Relaxed structures: P63mc PbI2(0001) [4H polytype] on Cmc21 ZrGeTe4(010)

5 cells of PbI2(0001) on 2 of ZrGeTe4(010), with [1-100] along [100]; the film is strained by +0.9% and −2.9% in the plane and +1.0% along its normal. The learned potential PET-MAD placed the film on the substrate, for up to three pairs of terminations. DFT then relaxed up to 6 Å on each side of the interface, with the rest of the substrate held and the rest of the film rigid, and the same atoms of each slab alone.

The interface (12 Ge, 40 I, 20 Pb, 48 Te and 12 Zr atoms), relaxed in r2SCAN+rVV10:
132
Lattice="-7.9903 0 0 -3.9951 -11.0912 0 0 0 64.8" pbc="T T F"
Te -7.984 -0.366 6.529
Te -3.989 -0.366 6.529
Te -7.988 -9.011 7.767
Te -3.993 -9.011 7.767
Te -5.997 -3.047 8.124
Te -2.002 -3.047 8.124
Zr -9.986 -11.069 8.65
Zr -5.991 -11.069 8.65
Te -9.989 -6.395 9.769
Te -5.994 -6.395 9.769
Ge -7.992 -3.4 9.885
Ge -3.997 -3.4 9.885
Ge -9.988 -8.96 10.569
Ge -5.993 -8.96 10.569
Te -7.987 -0.834 10.687
Te -3.992 -0.834 10.687
Zr -7.99 -5.539 11.794
Zr -3.995 -5.539 11.794
Te -7.99 -8.571 12.313
Te -3.995 -8.571 12.313
Te -5.993 -3.478 12.645
Te -1.998 -3.478 12.645
Te -9.988 -5.872 13.978
Te -5.993 -5.872 13.978
Te -5.993 -0.327 14.571
Te -1.998 -0.327 14.571
Te -9.988 -9.024 15.904
Te -5.993 -9.024 15.904
Te -7.99 -3.026 16.236
Te -3.995 -3.026 16.236
Zr -7.99 -11.085 16.755
Zr -3.995 -11.085 16.755
Te -7.99 -6.396 17.888
Te -3.995 -6.396 17.888
Ge -5.993 -3.427 17.987
Ge -1.998 -3.427 17.987
Ge -7.99 -8.972 18.69
Ge -3.995 -8.972 18.69
Te -5.993 -0.85 18.788
Te -1.998 -0.85 18.788
Zr -5.993 -5.539 19.922
Zr -1.998 -5.539 19.922
Te -9.988 -8.571 20.44
Te -5.993 -8.571 20.44
Te -7.99 -3.478 20.773
Te -3.995 -3.478 20.773
Te -7.99 -5.872 22.106
Te -3.995 -5.872 22.106
Te -7.99 -0.327 22.699
Te -3.995 -0.327 22.699
Te -7.99 -9.024 24.032
Te -3.995 -9.024 24.032
Te -5.993 -3.026 24.364
Te -1.998 -3.026 24.364
Zr -9.988 -11.087 24.882
Zr -5.993 -11.087 24.882
Te -9.985 -6.407 25.968
Te -5.98 -6.407 25.967
Ge -7.99 -3.401 26.111
Ge -3.995 -3.408 26.115
Ge -9.989 -8.969 26.805
Ge -5.991 -8.97 26.804
Te -7.986 -0.841 26.919
Te -3.99 -0.844 26.919
Zr -7.986 -5.529 27.982
Zr -3.99 -5.535 28.001
Te -7.991 -8.59 28.565
Te -3.996 -8.588 28.571
Te -5.988 -3.481 28.933
Te -1.998 -3.483 28.936
Te -9.952 -5.947 30.11
Te -6.007 -5.943 30.11
I -3.897 -10.163 32.976
I -3.892 -1.391 32.967
I -7.959 -7.984 33.067
I -7.961 -3.589 33.055
I -3.974 -5.76 33.295
Pb -6.53 -10.232 34.872
Pb -6.531 -1.335 34.857
Pb -10.552 -8.035 35.035
Pb -2.551 -3.51 35.031
Pb -6.628 -5.772 35.055
I -9.119 -10.279 36.833
I -1.115 -1.274 36.842
I -5.227 -8.041 36.867
I -9.26 -5.775 36.938
I -5.23 -3.511 36.867
I -3.787 -10.213 40.188
I -7.782 -7.995 40.188
I -3.786 -5.777 40.188
I -7.782 -3.558 40.188
I -3.786 -1.34 40.188
Pb -9.153 -10.213 42.095
Pb -5.157 -7.994 42.095
Pb -9.153 -5.776 42.095
Pb -5.157 -3.558 42.095
Pb -1.162 -1.34 42.095
I -6.519 -10.213 44.004
I -10.514 -7.995 44.004
I -6.519 -5.777 44.004
I -2.524 -3.559 44.004
I -6.519 -1.341 44.004
I -3.868 -10.214 47.324
I -7.864 -7.996 47.324
I -3.868 -5.777 47.324
I -7.864 -3.559 47.324
I -3.868 -1.341 47.324
Pb -6.496 -10.213 49.228
Pb -10.492 -7.995 49.228
Pb -6.496 -5.776 49.228
Pb -2.501 -3.558 49.228
Pb -6.496 -1.34 49.228
I -9.133 -10.215 51.134
I -5.138 -7.997 51.134
I -9.133 -5.779 51.134
I -5.138 -3.56 51.134
I -1.143 -1.342 51.134
I -3.744 -10.207 54.45
I -7.739 -7.989 54.45
I -3.744 -5.771 54.45
I -7.739 -3.552 54.45
I -3.744 -1.334 54.45
Pb -9.112 -10.215 56.354
Pb -5.117 -7.997 56.354
Pb -9.112 -5.778 56.354
Pb -5.117 -3.56 56.354
Pb -1.121 -1.342 56.354
I -6.487 -10.223 58.264
I -10.482 -8.004 58.264
I -6.487 -5.786 58.264
I -2.492 -3.568 58.264
I -6.487 -1.35 58.264

The strained slab of P63mc PbI2(0001) [4H polytype] alone (40 I and 20 Pb atoms), relaxed in r2SCAN+rVV10:
60
Lattice="-7.9903 0 0 -3.9951 -11.0912 0 0 0 38.4" pbc="T T F"
I -3.924 -10.221 6.585
I -7.917 -8.001 6.583
I -3.923 -5.785 6.587
I -7.919 -3.567 6.584
I -3.923 -1.345 6.585
Pb -6.546 -10.217 8.494
Pb -10.541 -8.002 8.494
Pb -6.546 -5.783 8.493
Pb -2.551 -3.564 8.493
Pb -6.546 -1.345 8.493
I -9.168 -10.22 10.399
I -5.174 -8 10.398
I -9.17 -5.782 10.397
I -5.176 -3.564 10.398
I -1.18 -1.345 10.398
I -3.776 -10.218 13.741
I -7.771 -8 13.741
I -3.776 -5.781 13.741
I -7.771 -3.563 13.741
I -3.776 -1.345 13.741
Pb -9.142 -10.217 15.649
Pb -5.147 -7.999 15.649
Pb -9.142 -5.781 15.649
Pb -5.147 -3.563 15.649
Pb -1.151 -1.344 15.649
I -6.508 -10.218 17.557
I -10.504 -8 17.557
I -6.508 -5.782 17.557
I -2.513 -3.564 17.557
I -6.508 -1.345 17.557
I -3.858 -10.219 20.877
I -7.853 -8 20.877
I -3.857 -5.782 20.877
I -7.853 -3.564 20.877
I -3.857 -1.346 20.877
Pb -6.486 -10.218 22.781
Pb -10.481 -7.999 22.781
Pb -6.486 -5.781 22.781
Pb -2.491 -3.563 22.781
Pb -6.486 -1.345 22.781
I -9.122 -10.22 24.687
I -5.127 -8.002 24.687
I -9.122 -5.783 24.687
I -5.127 -3.565 24.687
I -1.132 -1.347 24.687
I -3.734 -10.212 28.003
I -7.729 -7.994 28.003
I -3.734 -5.776 28.003
I -7.729 -3.557 28.003
I -3.734 -1.339 28.003
Pb -9.101 -10.22 29.907
Pb -5.106 -8.001 29.907
Pb -9.101 -5.783 29.907
Pb -5.106 -3.565 29.907
Pb -1.111 -1.347 29.907
I -6.476 -10.227 31.817
I -10.471 -8.009 31.817
I -6.476 -5.791 31.817
I -2.481 -3.573 31.817
I -6.476 -1.355 31.817
